Relaxed point defects in Be5Te4Sb2 (I41/amd)

Each is one defect in a periodic cell, named by the atoms that it adds and removes. Nearby atoms may have rearranged, and its site needn't be the most stable one. Unless it was free, the lattice is the bulk crystal's, which may come from another functional.

One interstitial H atom (Be90HSb36Te72, charge +1), loosely relaxed in r2SCAN+rVV10:
199
Lattice="12.1833 0 0 0 12.1833 0 6.0916 6.0916 31.1707" pbc="T T T"
Te 2.034 4.062 1.377
Te 6.099 4.069 1.361
Te 10.16 4.067 1.366
Te 2.035 8.128 1.378
Te 6.096 8.118 1.358
Te 10.162 8.12 1.365
Te 2.031 12.187 1.373
Te 6.096 12.186 1.358
Te 10.16 12.187 1.362
Be 6.092 2.038 2.724
Be 10.162 2.034 2.728
Be 6.097 6.094 2.747
Be 6.096 10.149 2.723
Be 10.161 10.155 2.725
Be 2.043 2.03 2.751
Be 2.04 6.095 2.754
Be 10.164 6.094 2.75
Be 2.044 10.161 2.751
Te 4.081 2.042 4.139
Te 8.131 2.056 4.115
Te 4.07 6.094 4.144
Te 8.13 6.094 4.14
Te 4.084 10.146 4.137
Te 8.134 10.133 4.116
Te 12.178 2.045 4.154
Te 12.191 6.093 4.15
Te 12.177 10.142 4.15
Be 8.139 12.186 5.397
Be 12.353 12.184 5.429
Be 4.075 4.068 5.546
Be 8.129 4.07 5.547
Be 4.075 8.12 5.545
Be 8.128 8.117 5.547
Be 4.176 12.185 5.492
Be 12.197 4.074 5.563
Be 12.197 8.113 5.562
Sb 2.044 4.07 6.826
Sb 6.102 4.066 6.824
Sb 10.158 4.069 6.826
Sb 2.046 8.115 6.826
Sb 6.1 8.124 6.826
Sb 10.158 8.112 6.825
Sb 2.167 12.181 6.835
H 11.774 12.181 6.804
Sb 6.187 12.183 6.85
Sb 9.992 12.188 6.995
Sb 2.031 2.038 8.734
Sb 6.09 2.043 8.743
Sb 2.033 6.094 8.74
Sb 6.092 6.097 8.742
Sb 10.152 6.093 8.746
Sb 2.034 10.146 8.735
Sb 6.091 10.141 8.745
Sb 10.128 2.099 8.805
Sb 10.127 10.084 8.803
Be 4.055 2.028 10.023
Be 12.192 2.018 10.032
Be 4.061 6.093 10.019
Be 8.118 6.094 10.024
Be 12.187 6.092 10.016
Be 4.057 10.157 10.024
Be 12.193 10.167 10.031
Be 8.087 2.055 10.067
Be 8.088 10.13 10.068
Te 4.06 4.062 11.413
Te 8.109 4.081 11.443
Te 12.183 4.061 11.415
Te 4.06 8.123 11.415
Te 8.108 8.105 11.445
Te 12.184 8.124 11.413
Te 4.057 12.184 11.415
Te 8.112 12.185 11.422
Te 12.175 12.184 11.424
Be 6.074 4.065 12.829
Be 10.15 4.062 12.819
Be 14.214 4.059 12.813
Be 6.073 8.12 12.83
Be 10.151 8.122 12.818
Be 14.214 8.125 12.813
Be 6.079 12.185 12.821
Be 10.142 12.184 12.82
Be 14.213 12.183 12.815
Te 6.076 6.092 14.204
Te 10.15 6.092 14.195
Te 14.203 6.092 14.188
Te 6.08 10.155 14.197
Te 10.144 10.153 14.192
Te 14.204 10.153 14.193
Te 6.081 14.214 14.198
Te 10.146 14.215 14.193
Te 14.203 14.213 14.191
Be 4.044 6.09 15.591
Be 8.113 6.091 15.587
Be 12.176 6.09 15.589
Be 4.048 10.152 15.588
Be 8.111 10.152 15.587
Be 12.172 10.151 15.588
Be 4.047 14.211 15.587
Be 8.112 14.212 15.587
Be 12.174 14.213 15.589
Te 4.047 4.057 16.965
Te 8.106 4.06 16.965
Te 12.17 4.06 16.97
Te 4.045 8.122 16.967
Te 8.108 8.121 16.966
Te 12.17 8.121 16.968
Te 4.045 12.181 16.967
Te 8.107 12.182 16.967
Te 12.17 12.182 16.967
Be 6.075 4.06 18.356
Be 10.135 4.059 18.355
Be 14.2 4.059 18.357
Be 6.076 8.12 18.355
Be 10.137 8.12 18.356
Be 14.198 8.12 18.357
Be 6.075 12.181 18.356
Be 10.137 12.182 18.355
Be 14.198 12.181 18.357
Te 6.074 6.09 19.74
Te 10.137 6.089 19.739
Te 14.195 6.089 19.74
Te 6.073 10.15 19.74
Te 10.138 10.151 19.739
Te 14.196 10.15 19.739
Te 6.073 14.212 19.738
Te 10.137 14.212 19.74
Te 14.197 14.212 19.74
Be 8.106 6.09 21.138
Be 12.166 6.09 21.14
Be 16.227 6.089 21.14
Be 8.106 10.151 21.137
Be 12.167 10.151 21.141
Be 16.226 10.153 21.14
Be 8.105 14.212 21.138
Be 12.167 14.212 21.14
Be 16.227 14.212 21.14
Sb 8.111 8.121 22.412
Sb 12.169 8.12 22.415
Sb 16.232 8.121 22.413
Sb 8.112 12.181 22.411
Sb 12.17 12.182 22.413
Sb 16.228 12.183 22.416
Sb 8.113 16.242 22.412
Sb 12.169 16.243 22.414
Sb 16.231 16.242 22.416
Sb 6.081 8.12 24.325
Sb 10.142 8.12 24.323
Sb 14.203 8.123 24.323
Sb 6.079 12.182 24.323
Sb 10.144 12.182 24.326
Sb 14.202 12.18 24.321
Sb 6.08 16.243 24.322
Sb 10.143 16.243 24.325
Sb 14.201 16.242 24.324
Be 6.08 6.089 25.596
Be 10.145 6.091 25.597
Be 14.205 6.092 25.595
Be 6.083 10.152 25.596
Be 10.143 10.151 25.596
Be 14.204 10.153 25.598
Be 6.081 14.213 25.595
Be 10.143 14.213 25.598
Be 14.207 14.211 25.594
Te 8.114 6.091 26.993
Te 12.178 6.091 26.997
Te 16.235 6.093 26.999
Te 8.115 10.151 26.998
Te 12.174 10.155 26.998
Te 16.238 10.153 26.997
Te 8.112 14.217 26.997
Te 12.178 14.213 26.995
Te 16.237 14.215 26.999
Be 8.12 8.121 28.376
Be 12.179 8.123 28.376
Be 16.243 8.124 28.377
Be 8.12 12.185 28.374
Be 12.18 12.185 28.378
Be 16.245 12.184 28.377
Be 8.121 16.247 28.376
Be 12.177 16.243 28.376
Be 16.243 16.246 28.378
Te 6.093 8.127 29.766
Te 10.15 8.126 29.767
Te 14.213 8.124 29.764
Te 6.095 12.185 29.766
Te 10.148 12.182 29.766
Te 14.215 12.187 29.764
Te 6.094 16.244 29.765
Te 10.15 16.245 29.77
Te 14.211 16.247 29.762
Be 6.098 6.094 31.138
Be 10.152 6.095 31.142
Be 14.218 6.094 31.138
Be 6.099 10.156 31.146
Be 10.154 10.155 31.147
Be 14.22 10.156 31.139
Be 6.101 14.215 31.145
Be 10.152 14.213 31.145
Be 14.22 14.217 31.141

One interstitial H atom (Be90HSb36Te72, charge -1), loosely relaxed in r2SCAN+rVV10:
199
Lattice="12.1833 0 0 0 12.1833 0 6.0916 6.0916 31.1707" pbc="T T T"
Be 12.168 0.004 0.002
Be 4.061 4.066 -0.001
Be 12.18 4.057 0.001
Be 0.003 8.117 0.013
Be 8.051 11.434 0.548
Te 6.113 8.078 1.327
Te 2.03 4.068 1.386
Te 6.097 4.085 1.377
Te 10.144 4.059 1.375
Te 2.038 8.135 1.393
Te 10.156 8.121 1.388
H 7.996 10.281 1.395
Te 2.003 12.182 1.395
Te 10.193 12.167 1.445
Te 5.964 12.304 1.391
Be 6.838 10.221 2.231
Be 2.027 2.038 2.77
Be 10.15 2.041 2.773
Be 6.075 2.092 2.794
Be 2.036 6.102 2.769
Be 6.091 6.105 2.767
Be 10.161 6.09 2.759
Be 10.248 10.147 2.846
Be 2.082 10.156 2.829
Te 8.116 2.049 4.162
Te 12.181 2.043 4.17
Te 4.045 2.054 4.18
Te 4.061 6.111 4.163
Te 8.125 6.107 4.155
Te 12.187 6.096 4.163
Te 12.244 10.14 4.204
Te 4.084 10.151 4.173
Te 8.217 10.164 4.226
Be 4.047 12.157 5.54
Be 4.049 4.086 5.565
Be 8.118 4.08 5.558
Be 12.183 4.072 5.566
Be 8.118 8.12 5.576
Be 12.193 8.115 5.583
Be 4.04 8.163 5.554
Be 8.121 12.21 5.573
Be 12.19 12.189 5.569
Sb 6.086 4.073 6.836
Sb 10.148 4.072 6.84
Sb 6.076 8.132 6.831
Sb 10.152 8.119 6.848
Sb 2.038 12.196 6.839
Sb 6.078 12.194 6.827
Sb 10.154 12.201 6.842
Sb 2.025 4.076 6.853
Sb 2.036 8.112 6.854
Sb 6.085 2.038 8.739
Sb 6.082 6.107 8.744
Sb 2.028 10.161 8.742
Sb 6.091 10.165 8.737
Sb 10.152 10.162 8.742
Sb 2.022 2.042 8.755
Sb 10.155 2.046 8.754
Sb 2.021 6.092 8.772
Sb 10.149 6.095 8.758
Be 4.057 2.046 10.021
Be 8.115 2.044 10.017
Be 12.181 2.053 10.033
Be 4.057 6.098 10.03
Be 8.111 6.101 10.021
Be 12.176 6.096 10.037
Be 4.059 10.164 10.015
Be 8.119 10.164 10.015
Be 12.182 10.163 10.018
Te 4.059 4.07 11.434
Te 8.115 4.071 11.428
Te 12.173 4.074 11.443
Te 4.06 8.135 11.426
Te 8.117 8.133 11.423
Te 12.176 8.134 11.43
Te 4.059 12.194 11.421
Te 8.117 12.194 11.422
Te 12.18 12.194 11.424
Be 6.087 4.066 12.814
Be 10.142 4.066 12.817
Be 14.21 4.067 12.815
Be 6.088 8.13 12.81
Be 10.145 8.131 12.81
Be 14.211 8.131 12.808
Be 6.087 12.19 12.807
Be 10.148 12.189 12.807
Be 14.212 12.189 12.806
Te 6.088 6.097 14.199
Te 10.146 6.098 14.2
Te 14.21 6.099 14.198
Te 6.088 10.159 14.199
Te 10.147 10.16 14.2
Te 14.21 10.158 14.199
Te 6.088 14.216 14.201
Te 10.145 14.216 14.201
Te 14.21 14.216 14.199
Be 4.056 6.094 15.584
Be 8.116 6.096 15.586
Be 12.178 6.094 15.583
Be 4.056 10.155 15.584
Be 8.116 10.155 15.586
Be 12.178 10.156 15.584
Be 4.056 14.215 15.585
Be 8.116 14.214 15.588
Be 12.178 14.215 15.583
Te 4.055 4.062 16.973
Te 8.115 4.063 16.972
Te 12.177 4.062 16.972
Te 4.052 8.123 16.972
Te 8.115 8.124 16.976
Te 12.178 8.123 16.972
Te 4.054 12.184 16.973
Te 8.114 12.183 16.976
Te 12.177 12.185 16.973
Be 6.085 4.059 18.359
Be 10.147 4.058 18.357
Be 14.207 4.058 18.359
Be 6.082 8.118 18.359
Be 10.148 8.118 18.359
Be 14.206 8.119 18.36
Be 6.083 12.179 18.361
Be 10.146 12.18 18.36
Be 14.206 12.179 18.36
Te 6.084 6.087 19.746
Te 10.147 6.086 19.745
Te 14.206 6.087 19.746
Te 6.084 10.146 19.745
Te 10.145 10.148 19.745
Te 14.206 10.148 19.748
Te 6.082 14.212 19.745
Te 10.147 14.212 19.744
Te 14.205 14.21 19.746
Be 8.117 6.087 21.145
Be 12.176 6.089 21.149
Be 16.237 6.089 21.149
Be 8.115 10.149 21.145
Be 12.175 10.149 21.149
Be 16.238 10.149 21.149
Be 8.116 14.216 21.142
Be 12.175 14.212 21.149
Be 16.236 14.212 21.148
Sb 8.117 8.118 22.418
Sb 12.175 8.119 22.426
Sb 16.241 8.119 22.425
Sb 8.12 12.184 22.41
Sb 12.176 12.18 22.423
Sb 16.239 12.181 22.421
Sb 8.117 16.243 22.424
Sb 12.174 16.242 22.426
Sb 16.24 16.242 22.425
Sb 6.091 8.118 24.327
Sb 10.144 8.117 24.333
Sb 14.209 8.118 24.336
Sb 6.094 12.181 24.32
Sb 10.14 12.179 24.326
Sb 14.208 12.18 24.33
Sb 6.09 16.243 24.335
Sb 10.143 16.244 24.336
Sb 14.206 16.243 24.336
Be 6.082 6.091 25.611
Be 10.152 6.091 25.617
Be 14.21 6.088 25.617
Be 6.093 10.153 25.591
Be 10.147 10.151 25.603
Be 14.209 10.152 25.608
Be 6.09 14.208 25.601
Be 10.143 14.208 25.603
Be 14.21 14.21 25.608
Te 8.114 6.095 27.006
Te 12.18 6.099 27.012
Te 16.242 6.104 27.007
Te 8.114 10.154 26.995
Te 12.171 10.151 26.992
Te 16.256 10.154 26.977
Te 8.115 14.215 27.003
Te 12.171 14.208 26.996
Te 16.248 14.215 26.997
Be 8.109 8.131 28.4
Be 12.231 8.141 28.422
Be 16.196 8.151 28.41
Be 8.118 12.181 28.392
Be 12.185 12.173 28.385
Be 16.258 12.17 28.372
Be 8.112 16.247 28.399
Be 12.166 16.242 28.384
Be 16.25 16.251 28.387
Te 14.234 12.127 29.734
Te 14.206 16.156 29.72
Te 6.077 8.125 29.776
Te 10.143 8.139 29.762
Te 14.222 8.09 29.784
Te 6.093 12.182 29.778
Te 10.148 12.186 29.768
Te 6.086 16.241 29.785
Te 10.141 16.249 29.78
Be 10.092 6.11 31.148
Be 14.215 10.101 31.11
Be 14.227 14.122 31.094
Be 10.15 14.216 31.167

One interstitial H atom (Be90HSb36Te72, atomic moments summing to 0.3 μB), relaxed in r2SCAN+rVV10:
199
Lattice="12.1833 0 0 0 12.1833 0 6.0916 6.0916 31.1707" pbc="T T T"
Te 2.032 4.065 1.366
Te 6.092 4.069 1.352
Te 10.157 4.068 1.357
Te 2.031 8.127 1.367
Te 6.091 8.116 1.351
Te 10.157 8.118 1.355
Te 2.029 12.187 1.365
Te 6.09 12.185 1.352
Te 10.153 12.184 1.354
Be 2.041 2.032 2.748
Be 6.089 2.038 2.723
Be 10.158 2.035 2.726
Be 6.093 6.093 2.747
Be 6.089 10.147 2.72
Be 2.041 10.16 2.749
Be 10.157 10.151 2.726
Be 2.036 6.096 2.754
Be 10.156 6.094 2.752
Te 4.078 2.04 4.131
Te 12.178 2.048 4.14
Te 8.127 2.059 4.102
Te 4.066 6.094 4.138
Te 8.124 6.094 4.136
Te 12.185 6.094 4.141
Te 4.08 10.147 4.129
Te 8.125 10.127 4.1
Te 12.177 10.142 4.139
Be 8.138 12.183 5.375
Be 12.366 12.187 5.41
Be 4.072 4.067 5.543
Be 8.126 4.069 5.542
Be 4.072 8.121 5.543
Be 8.127 8.119 5.543
Be 4.18 12.184 5.49
Be 12.193 4.074 5.556
Be 12.193 8.115 5.555
Sb 2.041 4.066 6.821
Sb 6.099 4.065 6.819
Sb 10.155 4.067 6.813
Sb 2.041 8.122 6.819
Sb 6.099 8.123 6.821
Sb 10.156 8.12 6.815
Sb 2.168 12.181 6.813
Sb 6.194 12.184 6.835
H 11.775 12.197 6.779
Sb 9.956 12.181 7
Sb 2.03 2.032 8.739
Sb 6.088 2.042 8.748
Sb 2.032 6.095 8.743
Sb 6.093 6.094 8.742
Sb 2.027 10.153 8.742
Sb 10.128 2.124 8.833
Sb 10.147 6.089 8.754
Sb 6.086 10.144 8.753
Sb 10.126 10.067 8.832
Be 4.054 2.029 10.022
Be 12.194 2.024 10.039
Be 4.062 6.094 10.017
Be 8.115 6.092 10.027
Be 12.184 6.093 10.016
Be 4.051 10.158 10.025
Be 12.192 10.167 10.04
Be 8.084 2.055 10.071
Be 8.083 10.133 10.072
Te 4.062 4.063 11.42
Te 12.19 4.066 11.424
Te 4.06 8.124 11.42
Te 8.105 8.106 11.449
Te 12.185 8.123 11.422
Te 4.055 12.186 11.424
Te 8.108 12.185 11.434
Te 12.178 12.187 11.432
Te 8.105 4.08 11.451
Be 6.075 4.068 12.83
Be 10.152 4.064 12.815
Be 14.218 4.063 12.815
Be 6.075 8.119 12.829
Be 10.15 8.122 12.816
Be 14.215 8.124 12.814
Be 6.078 12.185 12.823
Be 10.143 12.185 12.819
Be 14.212 12.185 12.818
Te 6.076 6.093 14.214
Te 10.151 6.093 14.201
Te 14.21 6.093 14.199
Te 6.081 10.154 14.204
Te 10.147 10.153 14.199
Te 14.209 10.153 14.199
Te 6.081 14.216 14.205
Te 10.147 14.217 14.199
Te 14.21 14.216 14.2
Be 4.047 6.091 15.594
Be 8.115 6.092 15.586
Be 12.179 6.091 15.586
Be 4.051 10.153 15.589
Be 8.114 10.153 15.585
Be 12.177 10.153 15.584
Be 4.051 14.213 15.59
Be 8.114 14.214 15.586
Be 12.177 14.213 15.585
Te 4.049 4.059 16.977
Te 8.113 4.061 16.972
Te 12.175 4.06 16.973
Te 4.049 8.123 16.977
Te 8.113 8.122 16.973
Te 12.174 8.122 16.973
Te 4.05 12.182 16.976
Te 8.112 12.183 16.973
Te 12.174 12.182 16.972
Be 6.081 4.059 18.357
Be 10.142 4.058 18.356
Be 14.202 4.058 18.359
Be 6.081 8.12 18.357
Be 10.143 8.119 18.356
Be 14.202 8.12 18.359
Be 6.081 12.181 18.357
Be 10.142 12.18 18.356
Be 14.202 12.181 18.358
Te 6.079 6.089 19.745
Te 10.14 6.088 19.744
Te 14.2 6.089 19.745
Te 6.079 10.15 19.744
Te 10.14 10.15 19.744
Te 14.2 10.15 19.745
Te 6.08 14.211 19.744
Te 10.141 14.211 19.744
Te 14.201 14.21 19.746
Be 8.11 6.09 21.142
Be 12.171 6.09 21.142
Be 16.232 6.089 21.142
Be 8.11 10.151 21.141
Be 12.17 10.151 21.142
Be 16.232 10.151 21.142
Be 8.111 14.212 21.141
Be 12.171 14.212 21.142
Be 16.232 14.211 21.142
Sb 8.113 8.12 22.416
Sb 12.174 8.12 22.417
Sb 16.234 8.12 22.416
Sb 8.114 12.181 22.416
Sb 12.174 12.181 22.417
Sb 16.235 12.181 22.417
Sb 8.114 16.242 22.416
Sb 12.174 16.242 22.416
Sb 16.235 16.242 22.416
Sb 6.082 8.119 24.322
Sb 10.144 8.12 24.323
Sb 14.205 8.12 24.324
Sb 6.083 12.181 24.322
Sb 10.144 12.181 24.324
Sb 14.205 12.18 24.324
Sb 6.083 16.242 24.322
Sb 10.144 16.242 24.323
Sb 14.204 16.242 24.324
Be 6.083 6.09 25.596
Be 10.144 6.09 25.596
Be 14.205 6.09 25.597
Be 6.083 10.15 25.595
Be 10.143 10.15 25.596
Be 14.205 10.151 25.597
Be 6.083 14.212 25.595
Be 10.143 14.212 25.596
Be 14.204 14.212 25.596
Te 8.114 6.091 26.994
Te 12.175 6.092 26.996
Te 16.237 6.092 26.995
Te 8.114 10.152 26.993
Te 12.174 10.153 26.995
Te 16.238 10.153 26.994
Te 8.114 14.214 26.993
Te 12.175 14.213 26.995
Te 16.237 14.214 26.994
Be 8.118 8.122 28.377
Be 12.178 8.123 28.378
Be 16.242 8.123 28.377
Be 8.118 12.183 28.375
Be 12.178 12.184 28.379
Be 16.243 12.184 28.377
Be 8.118 16.244 28.377
Be 12.177 16.244 28.378
Be 16.24 16.244 28.377
Te 6.09 8.124 29.761
Te 10.148 8.123 29.761
Te 14.212 8.125 29.759
Te 6.093 12.185 29.76
Te 10.146 12.184 29.761
Te 14.214 12.185 29.757
Te 6.089 16.245 29.76
Te 10.147 16.244 29.761
Te 14.21 16.244 29.759
Be 6.094 6.093 31.142
Be 10.149 6.093 31.143
Be 14.212 6.093 31.139
Be 6.096 10.156 31.145
Be 10.15 10.154 31.145
Be 14.215 10.156 31.142
Be 6.096 14.214 31.145
Be 10.149 14.214 31.145
Be 14.214 14.213 31.142
